Relaxed structures from a DFT study of the reaction Si2H6(g) + H* → SiH3* + SiH4(g) (exchange with a surface group; the two bonds swap partners) at a surface Ge atom next to Ge on H-covered Si(001)-2×1

They can include metastable forms and reference structures, such as a clean host or a free molecule. Learned potentials proposed many of the starting structures, and made any amorphous part.

A slab (Ge2H54Si112), relaxed in r2SCAN+rVV10 with the first 64 atoms held:
168
Lattice="15.3748 0 0 0 15.3748 0 0 0 27.5" pbc="T T F"
H 1.922 0.789 6
H 5.766 0.789 6
H 9.609 0.789 6
H 13.453 0.789 6
H 1.922 3.055 6
H 5.766 3.055 6
H 9.609 3.055 6
H 13.453 3.055 6
H 1.922 4.633 6
H 5.766 4.633 6
H 9.609 4.633 6
H 13.453 4.633 6
H 1.922 6.899 6
H 5.766 6.899 6
H 9.609 6.899 6
H 13.453 6.899 6
H 1.922 8.476 6
H 5.766 8.476 6
H 9.609 8.476 6
H 13.453 8.476 6
H 1.922 10.742 6
H 5.766 10.742 6
H 9.609 10.742 6
H 13.453 10.742 6
H 1.922 12.32 6
H 5.766 12.32 6
H 9.609 12.32 6
H 13.453 12.32 6
H 1.922 14.586 6
H 5.766 14.586 6
H 9.609 14.586 6
H 13.453 14.586 6
Si 1.922 1.922 6.968
Si 5.766 1.922 6.968
Si 9.609 1.922 6.968
Si 13.453 1.922 6.968
Si 1.922 5.766 6.968
Si 5.766 5.766 6.968
Si 9.609 5.766 6.968
Si 13.453 5.766 6.968
Si 1.922 9.609 6.968
Si 5.766 9.609 6.968
Si 9.609 9.609 6.968
Si 13.453 9.609 6.968
Si 1.922 13.453 6.968
Si 5.766 13.453 6.968
Si 9.609 13.453 6.968
Si 13.453 13.453 6.968
Si 0 1.922 8.327
Si 3.844 1.922 8.327
Si 7.687 1.922 8.327
Si 11.531 1.922 8.327
Si 0 5.766 8.327
Si 3.844 5.766 8.327
Si 7.687 5.766 8.327
Si 11.531 5.766 8.327
Si 0 9.609 8.327
Si 3.844 9.609 8.327
Si 7.687 9.609 8.327
Si 11.531 9.609 8.327
Si 0 13.453 8.327
Si 3.844 13.453 8.327
Si 7.687 13.453 8.327
Si 11.531 13.453 8.327
Si 3.877 0 9.684
Si 7.653 0 9.684
Si 11.564 0 9.683
Si 15.343 0 9.683
Si 3.878 3.843 9.684
Si 7.653 3.844 9.685
Si 11.562 3.843 9.682
Si 15.344 3.842 9.68
Si 3.879 7.687 9.687
Si 7.655 7.687 9.688
Si 11.56 7.687 9.686
Si 15.343 7.687 9.685
Si 3.877 11.531 9.684
Si 7.653 11.531 9.685
Si 11.562 11.532 9.682
Si 15.345 11.533 9.68
Si 1.922 0 10.958
Si 9.609 0 10.955
Si 1.923 3.843 10.957
Si 9.608 3.844 10.959
Si 1.923 7.687 10.96
Si 9.608 7.687 10.968
Si 1.923 11.532 10.957
Si 9.609 11.531 10.959
Si 5.765 0 11.127
Si 13.454 0 11.122
Si 5.764 3.845 11.129
Si 13.454 3.837 11.115
Si 5.768 7.687 11.134
Si 13.451 7.687 11.124
Si 5.764 11.53 11.129
Si 13.455 11.538 11.115
Si 1.922 1.922 12.274
Si 9.609 1.921 12.272
Si 1.923 5.763 12.274
Si 9.608 5.762 12.282
Si 1.923 9.611 12.274
Si 9.609 9.614 12.282
Si 1.922 13.453 12.273
Si 9.609 13.454 12.272
Si 5.765 1.922 12.53
Si 13.454 1.92 12.523
Si 5.763 5.764 12.538
Si 13.455 5.754 12.512
Si 5.763 9.61 12.538
Si 13.455 9.621 12.511
Si 5.765 13.453 12.53
Si 13.454 13.455 12.523
Si 0.108 1.921 13.765
Si 3.733 1.922 13.769
Si 7.798 1.917 13.767
Si 11.423 1.915 13.762
Si 7.795 5.739 13.778
Si 11.436 5.733 13.755
Si 0.101 5.757 13.756
Si 3.729 5.762 13.777
Si 0.102 9.617 13.756
Si 3.729 9.612 13.778
Si 7.795 9.636 13.777
Si 11.436 9.642 13.755
Si 0.108 13.454 13.765
Si 3.732 13.452 13.769
Si 7.798 13.458 13.767
Si 11.423 13.46 13.762
Si 0.716 0 14.986
Si 3.124 0 14.988
Si 8.407 0 14.987
Si 10.815 0 14.986
Si 0.711 3.842 14.986
Si 3.119 3.84 14.993
Si 8.411 3.826 14.997
Si 10.82 3.828 14.989
Si 0.683 7.687 14.968
Si 3.082 7.687 14.971
Ge 8.412 7.688 15.018
Ge 10.893 7.688 15.011
Si 0.711 11.532 14.985
Si 3.119 11.535 14.993
Si 8.412 11.549 14.997
Si 10.82 11.547 14.989
H 5.74 5.98 16.348
H 5.743 9.392 16.324
H 0.178 -0.001 16.379
H 3.658 0 16.382
H 7.871 0 16.381
H 11.354 0 16.378
H 0.17 3.844 16.377
H 3.649 3.834 16.389
H 7.879 3.821 16.392
H 11.363 3.831 16.38
H 0.155 7.687 16.364
H 3.553 7.685 16.389
H 11.442 7.688 16.445
H 0.17 11.53 16.377
H 3.649 11.543 16.388
H 11.364 11.544 16.379
H 7.878 11.553 16.391
H 7.92 7.689 16.475
Si 5.723 6.521 17.734
Si 5.704 8.871 17.718
H 4.512 5.995 18.418
H 6.925 6.009 18.443
H 4.472 9.388 18.368
H 6.883 9.412 18.444

A slab (Ge2H54Si112), relaxed in r2SCAN+rVV10 with the first 64 atoms held:
168
Lattice="15.3748 0 0 0 15.3748 0 0 0 27.5" pbc="T T F"
H 1.922 0.789 6
H 5.766 0.789 6
H 9.609 0.789 6
H 13.453 0.789 6
H 1.922 3.055 6
H 5.766 3.055 6
H 9.609 3.055 6
H 13.453 3.055 6
H 1.922 4.633 6
H 5.766 4.633 6
H 9.609 4.633 6
H 13.453 4.633 6
H 1.922 6.899 6
H 5.766 6.899 6
H 9.609 6.899 6
H 13.453 6.899 6
H 1.922 8.476 6
H 5.766 8.476 6
H 9.609 8.476 6
H 13.453 8.476 6
H 1.922 10.742 6
H 5.766 10.742 6
H 9.609 10.742 6
H 13.453 10.742 6
H 1.922 12.32 6
H 5.766 12.32 6
H 9.609 12.32 6
H 13.453 12.32 6
H 1.922 14.586 6
H 5.766 14.586 6
H 9.609 14.586 6
H 13.453 14.586 6
Si 1.922 1.922 6.968
Si 5.766 1.922 6.968
Si 9.609 1.922 6.968
Si 13.453 1.922 6.968
Si 1.922 5.766 6.968
Si 5.766 5.766 6.968
Si 9.609 5.766 6.968
Si 13.453 5.766 6.968
Si 1.922 9.609 6.968
Si 5.766 9.609 6.968
Si 9.609 9.609 6.968
Si 13.453 9.609 6.968
Si 1.922 13.453 6.968
Si 5.766 13.453 6.968
Si 9.609 13.453 6.968
Si 13.453 13.453 6.968
Si 0 1.922 8.327
Si 3.844 1.922 8.327
Si 7.687 1.922 8.327
Si 11.531 1.922 8.327
Si 0 5.766 8.327
Si 3.844 5.766 8.327
Si 7.687 5.766 8.327
Si 11.531 5.766 8.327
Si 0 9.609 8.327
Si 3.844 9.609 8.327
Si 7.687 9.609 8.327
Si 11.531 9.609 8.327
Si 0 13.453 8.327
Si 3.844 13.453 8.327
Si 7.687 13.453 8.327
Si 11.531 13.453 8.327
Si 3.876 0 9.683
Si 7.654 0 9.682
Si 11.566 0.001 9.681
Si 15.343 0 9.683
Si 3.875 3.842 9.682
Si 7.655 3.843 9.683
Si 11.565 3.843 9.682
Si 15.343 3.843 9.682
Si 3.878 7.688 9.686
Si 7.656 7.688 9.688
Si 11.561 7.688 9.687
Si 15.341 7.688 9.686
Si 3.875 11.531 9.684
Si 7.655 11.531 9.685
Si 11.563 11.53 9.685
Si 15.343 11.531 9.683
Si 1.922 0 10.958
Si 9.611 0.002 10.951
Si 1.922 3.843 10.958
Si 9.611 3.842 10.955
Si 1.922 7.688 10.96
Si 9.608 7.691 10.969
Si 1.922 11.53 10.96
Si 9.609 11.528 10.962
Si 5.763 0 11.123
Si 13.454 0.001 11.123
Si 5.763 3.84 11.121
Si 13.455 3.841 11.122
Si 5.767 7.69 11.131
Si 13.45 7.687 11.128
Si 5.763 11.531 11.125
Si 13.454 11.532 11.123
Si 1.922 1.921 12.274
Si 9.61 1.92 12.271
Si 1.922 5.765 12.274
Si 9.614 5.761 12.275
Si 1.923 9.609 12.278
Si 9.604 9.612 12.292
Si 1.922 13.453 12.274
Si 9.614 13.457 12.265
Si 5.764 1.921 12.526
Si 13.454 1.921 12.526
Si 5.76 5.76 12.522
Si 13.456 5.76 12.525
Si 5.762 9.615 12.535
Si 13.453 9.613 12.527
Si 5.762 13.454 12.524
Si 13.455 13.455 12.523
Si 0.109 1.921 13.767
Si 3.734 1.921 13.768
Si 7.796 1.916 13.763
Si 11.422 1.916 13.763
Si 7.792 5.733 13.75
Si 11.429 5.739 13.765
Si 0.11 5.764 13.767
Si 3.733 5.764 13.768
Si 0.108 9.609 13.767
Si 3.733 9.61 13.778
Si 7.786 9.636 13.785
Si 11.428 9.633 13.772
Si 0.108 13.454 13.765
Si 3.734 13.453 13.77
Si 7.799 13.465 13.75
Si 11.424 13.461 13.76
Si 0.717 0 14.987
Si 3.125 0 14.988
Si 8.406 -0.001 14.983
Si 10.813 0 14.984
Si 0.718 3.843 14.987
Si 3.126 3.843 14.987
Si 8.405 3.829 14.986
Si 10.813 3.829 14.989
Si 0.715 7.686 14.986
Si 3.123 7.684 14.991
Ge 8.367 7.671 15.02
Ge 10.855 7.683 15.034
Si 0.71 11.532 14.985
Si 3.117 11.533 14.99
Si 8.413 11.563 14.982
Si 10.819 11.551 14.99
H 0.18 -0.001 16.38
H 3.66 0.001 16.382
H 11.35 -0.001 16.378
H 0.181 3.842 16.381
H 3.661 3.843 16.381
H 7.864 3.837 16.378
H 11.35 3.83 16.382
H 7.795 7.614 16.444
H 0.178 7.685 16.38
H 3.653 7.677 16.386
H 0.174 11.533 16.378
H 3.636 11.541 16.39
H 7.881 11.62 16.375
H 11.353 11.557 16.384
H 7.865 15.367 16.375
H 11.407 7.678 16.467
H 5.882 9.627 16.472
H 9.244 9.691 17.704
Si 6.053 9.954 17.913
H 5.82 11.409 18.095
H 5.019 9.214 18.683
Si 8.186 9.38 18.7
H 8.261 7.934 19.026
H 8.469 10.156 19.937

A slab (Ge2H54Si112), relaxed in r2SCAN+rVV10 with the first 64 atoms held:
168
Lattice="15.3748 0 0 0 15.3748 0 0 0 27.5" pbc="T T F"
H 1.922 0.789 6
H 5.766 0.789 6
H 9.609 0.789 6
H 13.453 0.789 6
H 1.922 3.055 6
H 5.766 3.055 6
H 9.609 3.055 6
H 13.453 3.055 6
H 1.922 4.633 6
H 5.766 4.633 6
H 9.609 4.633 6
H 13.453 4.633 6
H 1.922 6.899 6
H 5.766 6.899 6
H 9.609 6.899 6
H 13.453 6.899 6
H 1.922 8.476 6
H 5.766 8.476 6
H 9.609 8.476 6
H 13.453 8.476 6
H 1.922 10.742 6
H 5.766 10.742 6
H 9.609 10.742 6
H 13.453 10.742 6
H 1.922 12.32 6
H 5.766 12.32 6
H 9.609 12.32 6
H 13.453 12.32 6
H 1.922 14.586 6
H 5.766 14.586 6
H 9.609 14.586 6
H 13.453 14.586 6
Si 1.922 1.922 6.968
Si 5.766 1.922 6.968
Si 9.609 1.922 6.968
Si 13.453 1.922 6.968
Si 1.922 5.766 6.968
Si 5.766 5.766 6.968
Si 9.609 5.766 6.968
Si 13.453 5.766 6.968
Si 1.922 9.609 6.968
Si 5.766 9.609 6.968
Si 9.609 9.609 6.968
Si 13.453 9.609 6.968
Si 1.922 13.453 6.968
Si 5.766 13.453 6.968
Si 9.609 13.453 6.968
Si 13.453 13.453 6.968
Si 0 1.922 8.327
Si 3.844 1.922 8.327
Si 7.687 1.922 8.327
Si 11.531 1.922 8.327
Si 0 5.766 8.327
Si 3.844 5.766 8.327
Si 7.687 5.766 8.327
Si 11.531 5.766 8.327
Si 0 9.609 8.327
Si 3.844 9.609 8.327
Si 7.687 9.609 8.327
Si 11.531 9.609 8.327
Si 0 13.453 8.327
Si 3.844 13.453 8.327
Si 7.687 13.453 8.327
Si 11.531 13.453 8.327
Si 3.876 0 9.684
Si 7.654 0 9.683
Si 11.565 0 9.683
Si 15.342 0 9.684
Si 3.875 3.843 9.683
Si 7.655 3.843 9.683
Si 11.564 3.843 9.684
Si 15.343 3.843 9.683
Si 3.878 7.687 9.685
Si 7.657 7.687 9.687
Si 11.562 7.687 9.687
Si 15.341 7.687 9.685
Si 3.875 11.532 9.683
Si 7.655 11.531 9.684
Si 11.564 11.531 9.684
Si 15.343 11.532 9.683
Si 1.922 0 10.958
Si 9.609 0 10.955
Si 1.922 3.843 10.958
Si 9.609 3.843 10.958
Si 1.922 7.687 10.958
Si 9.609 7.687 10.968
Si 1.922 11.531 10.958
Si 9.609 11.531 10.958
Si 5.765 0 11.125
Si 13.454 0 11.125
Si 5.764 3.841 11.123
Si 13.455 3.841 11.123
Si 5.768 7.687 11.129
Si 13.451 7.687 11.129
Si 5.764 11.534 11.123
Si 13.455 11.533 11.123
Si 1.922 1.922 12.274
Si 9.609 1.92 12.272
Si 1.922 5.765 12.274
Si 9.609 5.761 12.28
Si 1.922 9.609 12.274
Si 9.609 9.614 12.281
Si 1.922 13.453 12.274
Si 9.609 13.454 12.272
Si 5.765 1.921 12.526
Si 13.453 1.921 12.527
Si 5.763 5.76 12.526
Si 13.456 5.76 12.526
Si 5.763 9.615 12.526
Si 13.455 9.614 12.526
Si 5.765 13.454 12.527
Si 13.454 13.454 12.526
Si 0.109 1.921 13.767
Si 3.734 1.922 13.767
Si 7.797 1.916 13.764
Si 11.422 1.917 13.765
Si 7.791 5.736 13.765
Si 11.428 5.736 13.765
Si 0.11 5.764 13.768
Si 3.734 5.764 13.768
Si 0.11 9.61 13.768
Si 3.734 9.61 13.768
Si 7.791 9.638 13.766
Si 11.428 9.638 13.766
Si 0.109 13.453 13.767
Si 3.734 13.453 13.767
Si 7.797 13.458 13.765
Si 11.421 13.458 13.764
Si 0.718 0 14.987
Si 3.126 0 14.987
Si 8.405 0 14.986
Si 10.813 0 14.986
Si 0.718 3.843 14.988
Si 3.126 3.843 14.988
Si 8.405 3.827 14.994
Si 10.814 3.828 14.995
Si 0.717 7.687 14.986
Si 3.127 7.687 14.987
Ge 8.363 7.688 15.022
Ge 10.856 7.686 15.022
Si 0.718 11.532 14.987
Si 3.126 11.532 14.988
Si 8.405 11.547 14.995
Si 10.814 11.548 14.994
H 0.182 -0.001 16.381
H 3.661 0 16.381
H 7.868 0 16.379
H 11.351 0 16.379
H 0.182 3.843 16.381
H 3.662 3.843 16.381
H 7.86 3.823 16.384
H 11.358 3.826 16.385
H 0.182 7.687 16.38
H 3.662 7.688 16.38
H 7.781 7.686 16.444
H 11.438 7.686 16.444
H 0.181 11.531 16.381
H 3.661 11.533 16.381
H 7.861 11.55 16.386
H 11.359 11.553 16.384
H 9.711 9.533 17.634
H 9.508 5.852 17.657
H 11.444 6.507 18.938
Si 9.963 6.585 18.867
Si 9.257 8.816 18.854
H 7.776 8.894 18.924
H 9.821 9.512 20.04
H 9.399 5.906 20.064

A slab (Ge2H50Si111), relaxed in r2SCAN+rVV10 with the first 64 atoms held:
163
Lattice="15.3748 0 0 0 15.3748 0 0 0 27.5" pbc="T T F"
H 1.922 0.789 6
H 5.766 0.789 6
H 9.609 0.789 6
H 13.453 0.789 6
H 1.922 3.055 6
H 5.766 3.055 6
H 9.609 3.055 6
H 13.453 3.055 6
H 1.922 4.633 6
H 5.766 4.633 6
H 9.609 4.633 6
H 13.453 4.633 6
H 1.922 6.899 6
H 5.766 6.899 6
H 9.609 6.899 6
H 13.453 6.899 6
H 1.922 8.476 6
H 5.766 8.476 6
H 9.609 8.476 6
H 13.453 8.476 6
H 1.922 10.742 6
H 5.766 10.742 6
H 9.609 10.742 6
H 13.453 10.742 6
H 1.922 12.32 6
H 5.766 12.32 6
H 9.609 12.32 6
H 13.453 12.32 6
H 1.922 14.586 6
H 5.766 14.586 6
H 9.609 14.586 6
H 13.453 14.586 6
Si 1.922 1.922 6.968
Si 5.766 1.922 6.968
Si 9.609 1.922 6.968
Si 13.453 1.922 6.968
Si 1.922 5.766 6.968
Si 5.766 5.766 6.968
Si 9.609 5.766 6.968
Si 13.453 5.766 6.968
Si 1.922 9.609 6.968
Si 5.766 9.609 6.968
Si 9.609 9.609 6.968
Si 13.453 9.609 6.968
Si 1.922 13.453 6.968
Si 5.766 13.453 6.968
Si 9.609 13.453 6.968
Si 13.453 13.453 6.968
Si 0 1.922 8.327
Si 3.844 1.922 8.327
Si 7.687 1.922 8.327
Si 11.531 1.922 8.327
Si 0 5.766 8.327
Si 3.844 5.766 8.327
Si 7.687 5.766 8.327
Si 11.531 5.766 8.327
Si 0 9.609 8.327
Si 3.844 9.609 8.327
Si 7.687 9.609 8.327
Si 11.531 9.609 8.327
Si 0 13.453 8.327
Si 3.844 13.453 8.327
Si 7.687 13.453 8.327
Si 11.531 13.453 8.327
Si 3.876 0 9.684
Si 7.654 0 9.684
Si 11.564 0.001 9.683
Si 15.342 0 9.684
Si 3.877 3.844 9.682
Si 7.655 3.843 9.684
Si 11.563 3.844 9.683
Si 15.344 3.843 9.683
Si 3.877 7.687 9.686
Si 7.655 7.687 9.687
Si 11.562 7.687 9.686
Si 15.341 7.688 9.686
Si 3.877 11.531 9.683
Si 7.656 11.531 9.685
Si 11.564 11.533 9.683
Si 15.344 11.532 9.683
Si 1.922 -0.001 10.958
Si 9.609 0 10.956
Si 1.923 3.845 10.958
Si 9.61 3.843 10.958
Si 1.922 7.688 10.957
Si 9.609 7.687 10.965
Si 1.922 11.532 10.958
Si 9.61 11.531 10.959
Si 5.764 0 11.126
Si 13.453 0.001 11.124
Si 5.765 3.842 11.124
Si 13.454 3.841 11.122
Si 5.766 7.686 11.13
Si 13.45 7.688 11.128
Si 5.765 11.533 11.125
Si 13.455 11.536 11.121
Si 1.922 1.922 12.272
Si 9.608 1.921 12.273
Si 1.922 5.766 12.274
Si 9.609 5.763 12.278
Si 1.921 9.609 12.273
Si 9.609 9.611 12.278
Si 1.922 13.452 12.275
Si 9.61 13.454 12.272
Si 5.764 1.922 12.527
Si 13.454 1.921 12.525
Si 5.764 5.761 12.529
Si 13.453 5.759 12.523
Si 5.763 9.612 12.528
Si 13.455 9.616 12.522
Si 5.764 13.453 12.526
Si 13.453 13.454 12.525
Si 0.109 1.921 13.765
Si 3.733 1.922 13.767
Si 7.796 1.916 13.765
Si 11.421 1.916 13.765
Si 7.793 5.745 13.765
Si 11.428 5.737 13.763
Si 0.107 5.764 13.765
Si 3.733 5.766 13.77
Si 0.106 9.612 13.763
Si 3.733 9.609 13.77
Si 7.793 9.63 13.764
Si 11.426 9.637 13.763
Si 0.11 13.454 13.767
Si 3.733 13.452 13.767
Si 7.796 13.457 13.764
Si 11.422 13.458 13.763
Si 0.717 0.001 14.987
Si 3.125 0 14.987
Si 8.405 -0.001 14.986
Si 10.813 0 14.986
Si 0.716 3.843 14.987
Si 3.124 3.844 14.989
Si 8.404 3.831 14.988
Si 10.813 3.828 14.99
Si 0.71 7.688 14.981
Si 3.117 7.688 14.988
Ge 8.356 7.688 15.049
Ge 10.852 7.687 15.02
Si 0.716 11.531 14.986
Si 3.124 11.531 14.988
Si 8.405 11.545 14.988
Si 10.814 11.545 14.99
H 0.183 0.001 16.381
H 3.66 -0.001 16.38
H 11.351 0.003 16.378
H 0.181 3.845 16.38
H 3.662 3.845 16.382
H 7.867 3.828 16.381
H 11.351 3.831 16.383
H 0.177 7.688 16.376
H 3.637 7.687 16.386
H 0.179 11.53 16.38
H 3.658 11.531 16.382
H 7.867 11.548 16.381
H 11.351 11.54 16.383
H 7.868 15.372 16.379
H 11.408 7.688 16.453
H 6.079 7.712 17.308
Si 7.565 7.711 17.283
H 8.064 6.517 18.009
H 8.061 8.933 17.965
